Relaxed surfaces of GeZnNi2 (Fm-3m)

Miller indices refer to the conventional cell with roughly a = 5.7 Å. A slab's termination, or an adsorbate's site, needn't be the most stable one. Unless it was free, the lattice is the bulk crystal's, which may come from another functional.

A (110) slab (7 Ge, 14 Ni and 7 Zn atoms), relaxed in r2SCAN:
28
Lattice="4.0562 0 0 0 5.7363 0 0 0 26.1486" pbc="T T F"
Zn 0 2.868 6.8
Ge 0 0 6.906
Ni 2.028 1.371 7.115
Ni 2.028 4.365 7.115
Ni 0 1.436 9.034
Ge 2.028 2.868 8.96
Ni 0 4.3 9.034
Zn 2.028 0 9.077
Ni 2.028 1.456 11.043
Zn 0 2.868 11.05
Ni 2.028 4.28 11.043
Ge 0 0 11.053
Zn 2.028 0 13.074
Ni 0 1.424 13.074
Ge 2.028 2.868 13.074
Ni 0 4.313 13.074
Ge 0 0 15.096
Ni 2.028 1.456 15.105
Zn 0 2.868 15.099
Ni 2.028 4.28 15.105
Zn 2.028 0 17.072
Ni 0 1.436 17.115
Ni 0 4.3 17.115
Ge 2.028 2.868 17.188
Ni 2.028 1.371 19.033
Ni 2.028 4.365 19.033
Ge 0 0 19.242
Zn 0 2.868 19.349

A (331) slab (16 Ge, 32 Ni and 16 Zn atoms), relaxed in r2SCAN with the first 26 atoms held:
64
Lattice="8.1124 0 0 2.0281 8.8403 0 0 0 24.508" pbc="T T F"
Ge 4.056 6.514 10.28
Ge 8.112 6.514 10.28
Ni 2.028 5.118 10.609
Ni 6.084 5.118 10.609
Zn 4.056 3.722 10.938
Zn 8.112 3.722 10.938
Ni 2.028 2.326 11.267
Ni 6.084 2.326 11.267
Ge 4.056 0.931 11.596
Ge 8.112 0.931 11.596
Ni 4.056 8.375 11.925
Ni 8.112 8.375 11.925
Zn 2.028 6.979 12.254
Zn 6.084 6.979 12.254
Ni 4.056 5.583 12.583
Ni 8.112 5.583 12.583
Ge 2.028 4.187 12.912
Ge 6.084 4.187 12.912
Ni 4.056 2.792 13.241
Ni 8.112 2.792 13.241
Zn 2.028 1.396 13.57
Zn 6.084 1.396 13.57
Ni 0 0 13.899
Ni 4.056 0 13.899
Ge 4.056 7.444 14.228
Ge 8.112 7.444 14.228
Zn 4.055 2.761 7.135
Ni 2.117 1.25 7.571
Ni 5.985 1.238 7.572
Ge 6.08 8.726 7.578
Ge 8.107 0.029 7.658
Zn 2.034 6.042 8.018
Zn 6.069 6.041 8.035
Ni 4.038 7.52 8.128
Ni 8.12 7.501 8.124
Ge 1.992 3.374 8.727
Ge 6.11 3.364 8.743
Ni 4.051 4.723 8.683
Ni 8.106 4.784 8.733
Ni 8.109 2.093 9.009
Ni 4.054 1.807 9.389
Zn 1.928 0.494 9.73
Zn 6.178 0.488 9.732
Ni 2.027 7.792 9.961
Ni 6.078 7.923 9.975
Ni 2.034 6.035 14.533
Ni 6.085 6.166 14.547
Zn 4.157 4.624 14.778
Zn 8.018 4.63 14.776
Ni 2.031 3.311 15.119
Ni 6.088 3.025 15.499
Ni 6.091 0.334 15.775
Ni 2.033 0.395 15.825
Ge 4.092 1.744 15.781
Ge 8.087 1.754 15.765
Ni 4.074 6.438 16.38
Ni 8.105 6.458 16.384
Zn 2.044 7.918 16.473
Zn 6.078 7.916 16.49
Ge 6.09 5.089 16.85
Ni 3.967 3.868 16.937
Ni 8.211 3.88 16.936
Ge 2.033 5.232 16.93
Zn 2.029 2.357 17.373

A (211) slab (9 Ge, 18 Ni and 9 Zn atoms), relaxed in r2SCAN:
36
Lattice="4.0562 0 0 0 9.9356 0 0 0 23.3474" pbc="T T F"
Zn 0 4.909 6.934
Ge 0 9.911 7.03
Ni 0 2.491 7.224
Ni 0 7.512 7.292
Zn 2.028 1.51 7.912
Ge 2.028 6.506 7.911
Ni 2.028 4.03 8.123
Ni 2.028 8.962 8.195
Ge 0 3.299 9.349
Ni 0 5.821 9.317
Ni 0 0.827 9.367
Zn 0 8.304 9.471
Zn 2.028 4.951 10.42
Ni 2.028 2.431 10.466
Ge 2.028 9.909 10.498
Ni 2.028 7.409 10.57
Ni 0 4.126 11.595
Zn 0 1.656 11.674
Ge 0 6.624 11.674
Ni 0 9.121 11.753
Ge 2.028 3.338 12.849
Ni 2.028 5.839 12.777
Ni 2.028 0.881 12.881
Zn 2.028 8.296 12.927
Zn 0 4.943 13.877
Ge 0 0.013 13.999
Ni 0 2.485 13.98
Ni 0 7.427 14.03
Ni 2.028 4.285 15.152
Ni 2.028 9.217 15.225
Zn 2.028 1.802 15.435
Ge 2.028 6.742 15.436
Ni 0 0.821 16.124
Ni 0 5.735 16.056
Ge 0 3.337 16.317
Zn 0 8.338 16.414
